Relaxed structures: I4/mmm TaNi2(110) on Fm-3m LaMg3(111)

4 cells of TaNi2(110) on 3 of LaMg3(111), with [1-11] along [1-21]; the film is strained by +3.2% and +1.5% in the plane and −1.1% along its normal. The learned potential PET-MAD placed the film on the substrate, for up to three pairs of terminations. DFT then relaxed up to 6 Å on each side of the interface, with the rest of the substrate held and the rest of the film rigid, and the same atoms of each slab alone.

The strained slab of I4/mmm TaNi2(110) alone (48 Ni and 24 Ta atoms), relaxed in r2SCAN+rVV10:
72
Lattice="0 9.1483 0 -7.9227 -4.5742 0 0 0 24" pbc="T T F"
Ni -6.831 -2.487 6.649
Ni -5.531 -0.235 6.649
Ni -2.869 -0.199 6.649
Ni -6.831 2.087 6.649
Ta -4.17 2.052 6.568
Ni -1.57 2.052 6.649
Ni -5.531 4.339 6.649
Ta -0.208 4.339 6.568
Ni -2.869 4.375 6.649
Ta -4.17 6.626 6.568
Ni -1.57 6.626 6.649
Ta -0.208 8.913 6.569
Ni -7.337 -3.783 8.703
Ni -3.375 -1.496 8.703
Ta -6.066 -1.428 8.728
Ni -7.337 0.791 8.703
Ni -4.662 0.851 8.703
Ta -2.104 0.859 8.728
Ta -6.066 3.146 8.728
Ni -3.375 3.078 8.703
Ni -0.701 3.138 8.703
Ni -4.662 5.425 8.703
Ta -2.104 5.434 8.728
Ni -0.701 7.712 8.703
Ni -6.909 -2.472 10.904
Ni -5.584 -0.177 10.904
Ni -2.948 -0.185 10.904
Ni -6.909 2.102 10.903
Ta -4.191 2.063 10.909
Ni -1.622 2.111 10.904
Ni -5.583 4.398 10.904
Ni -2.948 4.389 10.904
Ta -0.23 4.35 10.909
Ta -4.191 6.637 10.909
Ni -1.622 6.685 10.904
Ta -0.23 8.925 10.909
Ni -7.42 -3.703 13.082
Ta -6.094 -1.414 13.082
Ni -3.458 -1.416 13.082
Ni -7.42 0.871 13.082
Ni -4.765 0.876 13.082
Ta -2.132 0.873 13.082
Ta -6.094 3.16 13.082
Ni -3.458 3.158 13.082
Ni -0.804 3.163 13.082
Ni -4.765 5.45 13.082
Ta -2.132 5.447 13.082
Ni -0.804 7.737 13.082
Ni -6.75 -2.529 15.278
Ni -5.453 -0.286 15.275
Ni -2.788 -0.242 15.278
Ni -6.75 2.045 15.278
Ta -4.118 2.021 15.267
Ni -1.492 2.001 15.275
Ni -5.453 4.288 15.275
Ni -2.788 4.332 15.278
Ta -0.157 4.308 15.267
Ta -4.118 6.595 15.267
Ni -1.492 6.575 15.275
Ta -0.157 8.883 15.267
Ni -7.43 -3.725 17.362
Ta -6.096 -1.409 17.397
Ni -3.468 -1.438 17.362
Ni -7.43 0.849 17.362
Ni -4.759 0.899 17.361
Ta -2.134 0.878 17.397
Ni -3.468 3.136 17.362
Ta -6.096 3.165 17.397
Ni -0.798 3.187 17.361
Ni -4.759 5.474 17.361
Ta -2.134 5.452 17.397
Ni -0.798 7.761 17.361

The interface (9 La, 27 Mg, 48 Ni and 24 Ta atoms), relaxed in r2SCAN+rVV10:
108
Lattice="0 9.1483 0 -7.9227 -4.5742 0 0 0 38.4" pbc="T T F"
Mg -7.921 -1.518 7.248
Mg -2.64 -1.518 7.248
Mg -5.28 3.056 7.248
Mg -7.921 -4.567 7.813
Mg -5.28 0.007 7.813
Mg -2.639 4.581 7.813
La -5.281 -3.042 8.983
La -7.921 1.533 8.983
La -2.64 1.533 8.983
Mg -7.92 -1.518 10.206
Mg -2.638 -1.518 10.206
Mg -5.279 3.056 10.206
Mg -7.921 -4.574 11.18
Mg -5.28 0 11.18
Mg -2.64 4.575 11.18
Mg -5.282 -3.049 12.267
Mg -2.641 1.525 12.267
Mg 0 6.099 12.267
La -2.641 -1.525 13.345
La -5.282 3.049 13.345
La 0 3.049 13.345
Mg -2.645 4.579 14.437
Mg -5.287 -0.009 14.473
Mg 0 0.005 14.485
Mg -5.304 -3.043 15.405
Mg -2.65 1.545 15.422
Mg -0.02 6.095 15.427
Mg -2.721 -1.504 16.521
Mg -5.339 3.11 16.607
Mg -7.918 -1.537 16.706
La -5.2 0.113 17.746
La -2.737 4.675 17.679
La -0.136 9.007 17.768
Mg -5.562 -2.936 18.403
Mg -2.422 1.757 18.382
Mg -0.017 5.772 18.394
Ni -5.135 2.931 20.095
Ni -2.471 7.544 20.194
Ta -7.784 -1.614 20.283
Ni -5.143 -1.576 20.538
Ni -6.447 0.666 20.481
Ni -1.18 0.675 20.467
Ni -6.508 5.226 20.55
Ta -3.803 5.232 20.517
Ta -3.792 0.609 20.586
Ta -7.704 2.971 20.595
Ni -2.554 2.988 20.558
Ni -1.227 5.281 20.553
Ni -6.952 -0.605 22.527
Ni -0.32 1.73 22.523
Ni -4.309 3.97 22.549
Ta -5.719 -2.806 22.64
Ta -1.737 -0.576 22.589
Ta -5.66 1.773 22.594
Ta -1.693 4.017 22.636
Ni -2.959 6.297 22.557
Ni -4.306 -0.581 22.69
Ni -2.925 1.673 22.67
Ni -6.941 4.002 22.698
Ni -0.276 6.249 22.671
Ta -7.778 -1.621 24.78
Ni -5.2 -1.59 24.827
Ni -6.514 0.694 24.752
Ta -3.816 0.671 24.819
Ni -1.227 0.701 24.752
Ta -7.784 2.95 24.819
Ni -5.202 2.994 24.779
Ni -2.578 3 24.81
Ta -3.819 5.24 24.776
Ni -6.516 5.281 24.827
Ni -1.257 5.287 24.811
Ni -2.565 7.563 24.778
Ta -5.749 -2.794 26.973
Ni -7.074 -0.509 26.973
Ni -4.42 -0.504 26.973
Ta -1.787 -0.507 26.973
Ta -5.749 1.78 26.973
Ni -3.113 1.778 26.973
Ni -0.459 1.783 26.973
Ni -7.074 4.065 26.973
Ni -4.42 4.07 26.973
Ta -1.787 4.067 26.973
Ni -3.113 6.352 26.973
Ni -0.459 6.357 26.973
Ni -5.108 -1.666 29.165
Ta -7.734 -1.646 29.158
Ta -3.773 0.641 29.158
Ni -1.147 0.621 29.165
Ni -6.404 0.665 29.168
Ta -7.734 2.928 29.158
Ni -5.108 2.908 29.165
Ni -2.443 2.952 29.168
Ni -6.404 5.239 29.168
Ta -3.773 5.215 29.158
Ni -1.147 5.195 29.165
Ni -2.443 7.526 29.168
Ta -5.75 -2.789 31.288
Ni -7.085 -0.531 31.252
Ni -4.414 -0.48 31.252
Ta -1.789 -0.502 31.288
Ta -5.75 1.785 31.288
Ni -3.123 1.756 31.252
Ni -0.452 1.806 31.252
Ni -7.085 4.043 31.252
Ni -4.414 4.094 31.252
Ta -1.789 4.072 31.288
Ni -3.123 6.33 31.252
Ni -0.452 6.381 31.252

The interface (9 La, 27 Mg, 48 Ni and 24 Ta atoms), relaxed in r2SCAN+rVV10:
108
Lattice="0 9.1483 0 -7.9227 -4.5742 0 0 0 38.4" pbc="T T F"
La -7.922 -4.566 6.993
La -5.281 0.008 6.993
La -2.64 4.582 6.993
Mg -5.278 -3.044 8.163
Mg -7.919 1.531 8.163
Mg -2.637 1.53 8.163
Mg -2.642 -1.522 9.1
Mg -5.283 3.053 9.1
Mg -0.001 3.052 9.1
Mg -5.281 0.002 10.19
Mg 0.001 0.002 10.19
Mg -2.64 4.576 10.19
La -5.283 -3.047 11.315
La -2.642 1.527 11.315
La -0.001 6.101 11.315
Mg -2.641 -1.525 12.352
Mg -5.282 3.049 12.352
Mg 0 3.049 12.352
Mg -5.282 0 13.43
Mg 0 0 13.43
Mg -2.641 4.574 13.43
Mg -2.617 1.778 14.484
Mg -0.213 5.958 14.506
Mg -5.1 5.986 14.552
La -2.652 -1.225 15.523
La -5.547 2.903 15.542
La -7.689 -1.645 15.628
Mg -2.746 4.653 16.606
Mg -2.686 1.484 17.632
Mg -7.921 1.593 17.749
Mg -5.218 6.099 18.058
Mg -7.899 -4.449 18.213
Mg -5.358 -0.034 18.218
Mg -4.914 3.192 18.579
Mg -0.864 3.53 18.564
Mg -2.582 7.359 18.574
Ni -4.337 -1.965 20.549
Ni -5.656 4.87 20.544
Ta -3.019 4.893 20.545
Ta -6.946 -1.989 20.566
Ta -3.019 0.329 20.603
Ta -6.987 2.593 20.603
Ni -0.319 4.874 20.631
Ni -5.635 0.332 20.746
Ni -0.375 0.295 20.745
Ni -1.668 2.551 20.682
Ni -4.202 2.542 20.785
Ni -1.572 7.093 20.756
Ni -3.885 -0.702 22.725
Ni -6.532 3.861 22.726
Ta -5.132 6.107 22.738
Ni -7.849 -2.958 22.763
Ni -6.555 -0.726 22.761
Ta -5.141 1.537 22.821
Ni -7.849 1.6 22.752
Ni -2.59 1.565 22.77
Ta -1.177 3.834 22.761
Ni -3.878 3.909 22.766
Ni -2.598 6.133 22.755
Ta -1.176 8.405 22.812
Ni -4.331 -1.976 24.93
Ta -7.03 -1.941 24.945
Ni -1.687 2.599 24.947
Ni -5.651 4.886 24.932
Ni -0.366 4.887 24.947
Ni -5.662 0.309 24.966
Ta -3.081 0.345 24.953
Ni -0.371 0.321 24.963
Ta -7.039 2.643 24.951
Ni -4.329 2.606 24.963
Ta -3.073 4.925 24.951
Ni -1.696 7.17 24.959
Ni -7.753 -3.041 27.128
Ni -6.446 -0.759 27.128
Ni -3.792 -0.754 27.128
Ni -7.753 1.533 27.128
Ta -5.12 1.53 27.128
Ni -2.485 1.528 27.128
Ni -6.446 3.815 27.128
Ni -3.792 3.82 27.128
Ta -1.159 3.817 27.128
Ta -5.12 6.105 27.128
Ni -2.485 6.102 27.128
Ta -1.159 8.392 27.128
Ta -7.106 -1.896 29.313
Ni -4.479 -1.916 29.321
Ni -5.776 0.415 29.324
Ta -3.144 0.391 29.313
Ni -0.518 0.371 29.321
Ta -7.106 2.678 29.313
Ni -4.479 2.658 29.321
Ni -1.815 2.702 29.324
Ni -0.518 4.945 29.321
Ni -5.776 4.989 29.324
Ta -3.144 4.966 29.313
Ni -1.815 7.277 29.324
Ni -7.747 -3.018 31.407
Ni -6.456 -0.781 31.408
Ni -3.785 -0.73 31.407
Ta -5.122 1.535 31.443
Ni -2.495 1.506 31.408
Ni -7.747 1.557 31.407
Ni -6.456 3.793 31.408
Ni -3.785 3.844 31.407
Ta -1.161 3.822 31.443
Ta -5.122 6.109 31.443
Ni -2.495 6.081 31.408
Ta -1.161 8.396 31.443
